Relaxed structures: P4bm Ba2TiSi2O8(110) on P63mc AlN(10-10)

1 cell of Ba2TiSi2O8(110) on 4 of AlN(10-10), with [001] along [0001]; the film is strained by +2.8% and −3.6% in the plane and +0.1% along its normal. The learned potential PET-MAD placed the film on the substrate, for up to three pairs of terminations. DFT then relaxed up to 6 Å on each side of the interface, with the rest of the substrate held and the rest of the film rigid, and the same atoms of each slab alone.

The interface (56 Al, 12 Ba, 56 N, 48 O, 12 Si and 6 Ti atoms), relaxed in r2SCAN+rVV10:
190
Lattice="0 4.9718 0 -12.4063 0 0 0 0 50.4" pbc="T T F"
N -9.306 3.088 7.148
N -6.205 3.088 7.148
N -3.103 3.088 7.148
N -0.002 3.088 7.148
Al -9.308 4.838 7.344
Al -6.206 4.838 7.344
Al -3.104 4.838 7.344
Al -0.003 4.838 7.344
Al -10.856 2.504 7.914
Al -7.755 2.504 7.914
Al -4.653 2.504 7.914
Al -1.552 2.504 7.914
N -10.858 0.605 7.977
N -7.757 0.605 7.977
N -4.655 0.605 7.977
N -1.553 0.605 7.977
N -10.857 3.065 9.787
N -7.755 3.065 9.787
N -4.654 3.065 9.787
N -1.552 3.065 9.787
Al -10.857 4.949 9.823
Al -7.755 4.949 9.823
Al -4.654 4.949 9.823
Al -1.552 4.949 9.823
N -9.306 0.586 10.673
N -6.205 0.586 10.673
N -3.103 0.586 10.673
N -0.002 0.586 10.673
Al -9.306 2.49 10.669
Al -6.204 2.49 10.669
Al -3.103 2.49 10.669
Al -0.001 2.49 10.669
N -9.305 3.066 12.468
N -6.203 3.066 12.468
N -3.102 3.066 12.468
N 0 3.066 12.468
Al -9.305 4.963 12.468
Al -6.203 4.963 12.468
Al -3.102 4.963 12.468
Al 0 4.963 12.468
N -10.856 0.58 13.363
N -7.754 0.58 13.363
N -4.652 0.58 13.363
N -1.551 0.58 13.363
Al -10.856 2.478 13.363
Al -7.754 2.478 13.363
Al -4.652 2.478 13.363
Al -1.551 2.478 13.363
N -10.856 3.066 15.154
N -7.754 3.066 15.154
N -4.652 3.066 15.154
N -1.551 3.066 15.154
Al -10.856 4.963 15.154
Al -7.754 4.963 15.154
Al -4.652 4.963 15.154
Al -1.551 4.963 15.154
N -9.305 0.58 16.049
N -6.203 0.58 16.049
N -3.102 0.58 16.049
N 0 0.58 16.049
Al -9.305 2.478 16.049
Al -6.203 2.478 16.049
Al -3.102 2.478 16.049
Al 0 2.478 16.049
N -9.305 3.066 17.84
N -6.203 3.066 17.84
N -3.102 3.066 17.84
N 0 3.066 17.84
Al -9.305 4.963 17.84
Al -6.203 4.963 17.84
Al -3.102 4.963 17.84
Al 0 4.963 17.84
N -10.856 0.58 18.735
N -7.754 0.58 18.735
N -4.652 0.58 18.735
N -1.551 0.58 18.735
Al -10.856 2.478 18.735
Al -7.754 2.478 18.735
Al -4.652 2.478 18.735
Al -1.551 2.478 18.735
Al -1.51 0 20.487
N -7.777 3.048 20.543
N -4.672 3.073 20.498
N -1.505 3.084 20.53
Al -4.687 4.959 20.492
N -10.856 3.059 20.581
Al -10.842 4.967 20.559
Al -7.767 4.954 20.557
N -3.093 0.625 21.248
Al -3.096 2.501 21.314
N -6.192 0.559 21.436
Al -6.218 2.454 21.404
N -9.308 0.551 21.471
N -0.015 0.593 21.45
Al -12.392 2.497 21.518
Al -9.305 2.451 21.512
Al -3.052 0.052 22.953
N -3.115 3.148 23.058
Al -0.012 0.057 23.25
N -6.194 3.027 23.186
Al -9.309 4.922 23.329
Al -6.208 4.924 23.27
N -9.273 3.008 23.362
N -0.003 3.1 23.428
Al -4.612 2.501 23.941
N -4.494 0.612 23.996
N -7.733 0.477 24.119
N -10.889 0.557 24.134
N -1.698 0.704 24.079
Al -7.678 2.31 24.133
Al -1.689 2.584 24.115
Al -10.762 2.368 24.302
Ti -3.314 0.07 25.53
O -4.698 3.16 25.644
O -2.198 3.569 25.604
O -7.234 2.468 25.907
O -10.502 2.706 26.216
Ba -12.37 4.638 26.267
Si -5.727 2.242 26.515
O -5.153 0.742 26.625
O -2.428 1.19 26.787
Ba -8.049 4.777 26.988
Si -10.775 2.064 27.73
O -10.463 0.499 27.767
O -0.078 2.316 27.814
O -5.974 2.84 28.038
Si -1.543 1.586 28.134
O -1.238 0.135 28.698
Ba -3.931 4.574 28.659
O -10.122 2.713 29.079
O -2.443 2.458 29.155
O -6.264 0.529 29.423
Si -6.203 2.111 29.526
Ba -11.75 4.557 30.124
O -7.538 2.712 30.227
O -4.889 2.654 30.353
O -9.338 0.5 31.015
O -3.137 0.499 31.01
Ti -9.234 2.181 31.015
Ti -3.033 2.181 31.01
O -11.007 2.69 31.812
O -1.272 2.686 31.792
Ba -6.15 4.487 31.94
O -12.393 0.473 32.534
Si -12.346 2.058 32.492
O -8.42 2.725 32.725
O -3.845 2.71 32.733
O -7.731 0.482 34.035
O -4.639 0.473 34.035
Si -7.717 2.066 34.034
Si -4.57 2.058 34.034
O -6.142 2.636 34.036
O -12.351 2.674 34.034
Ba -10.215 4.479 34.033
Ba -2.119 4.503 34.033
O -8.422 2.724 35.343
O -3.846 2.711 35.336
O -12.394 0.472 35.535
Si -12.346 2.057 35.576
Ba -6.151 4.489 36.129
O -11.008 2.691 36.255
O -1.272 2.686 36.274
O -9.34 0.499 37.052
O -3.135 0.5 37.057
Ti -9.236 2.181 37.052
Ti -3.031 2.181 37.057
O -4.834 2.668 37.721
O -7.469 2.646 37.843
Ba -11.959 4.616 37.945
O -6.155 0.431 38.494
Si -6.124 2.019 38.505
O -9.947 2.775 38.818
O -2.448 2.567 38.905
O -12.351 2.576 39.623
Ba -4.032 4.556 39.74
Si -1.426 2.006 40
O -1.396 0.423 40.116
Si -10.765 2.161 40.083
O -5.871 2.549 40.051
O -10.687 0.563 40.159
Ba -8.124 4.29 40.601
O -5.81 0.252 41.431
O -1.783 2.686 41.499
O -10.576 2.878 41.499
Si -6.045 1.809 41.577
Ba -12.192 4.688 41.985
O -7.421 2.333 42.108
O -4.605 2.393 42.289
Ti -2.955 2.201 42.85
O -2.546 0.617 43.256

The strained slab of P4bm Ba2TiSi2O8(110) alone (12 Ba, 48 O, 12 Si and 6 Ti atoms), relaxed in r2SCAN+rVV10:
78
Lattice="0 4.9718 0 -12.4063 0 0 0 0 32" pbc="T T F"
O -2.201 0.647 6.736
O -4.907 2.359 7.223
Ti -3.551 1.161 7.632
O -7.095 3.947 7.875
Ba -12.351 4.511 7.956
Si -5.658 3.431 8.185
O -4.536 4.673 8.31
O -10.297 2.898 8.631
O -2.658 2.256 8.946
O -5.79 2.786 9.84
O -10.87 0.533 9.876
Si -10.854 2.131 9.901
O -0.092 2.632 9.909
Ba -8.397 4.452 9.878
O -1.346 0.317 10.137
Si -1.558 1.895 10.077
Ba -3.826 4.535 10.697
Si -6.117 2.135 11.35
O -10.184 2.66 11.321
O -6.189 0.54 11.362
O -2.166 2.575 11.42
O -7.497 2.717 12.065
Ba -12.123 4.478 12.102
O -4.833 2.648 12.282
O -3.127 0.492 13.049
Ti -3.023 2.173 13.05
O -9.329 0.492 13.055
Ti -9.225 2.174 13.054
O -1.262 2.679 13.831
O -10.998 2.683 13.851
Ba -6.14 4.479 13.979
Si -12.337 2.051 14.531
O -12.384 0.466 14.573
O -8.411 2.717 14.764
O -3.836 2.702 14.772
O -7.721 0.475 16.074
O -4.63 0.466 16.074
Si -7.707 2.059 16.073
Si -4.56 2.05 16.073
O -6.133 2.628 16.075
O -12.342 2.667 16.073
Ba -10.206 4.471 16.072
Ba -2.109 4.496 16.073
O -8.412 2.717 17.382
O -3.837 2.703 17.375
O -12.384 0.465 17.574
Si -12.336 2.049 17.615
Ba -6.141 4.482 18.168
O -10.998 2.683 18.294
O -1.262 2.679 18.313
O -9.33 0.492 19.091
O -3.125 0.492 19.097
Ti -9.226 2.173 19.092
Ti -3.022 2.174 19.096
O -4.824 2.66 19.76
O -7.459 2.638 19.883
Ba -11.949 4.609 19.984
O -6.146 0.424 20.533
Si -6.115 2.012 20.544
O -2.439 2.56 20.944
O -9.937 2.767 20.857
O -12.341 2.568 21.662
Ba -4.022 4.549 21.779
Si -1.416 1.999 22.04
Si -10.755 2.154 22.123
O -5.861 2.542 22.09
O -1.387 0.416 22.155
O -10.677 0.555 22.198
Ba -8.115 4.282 22.64
O -5.801 0.244 23.47
O -1.773 2.679 23.539
O -10.566 2.871 23.538
Si -6.036 1.802 23.616
Ba -12.182 4.68 24.025
O -7.411 2.325 24.147
O -4.596 2.386 24.328
Ti -2.945 2.194 24.889
O -2.536 0.609 25.296
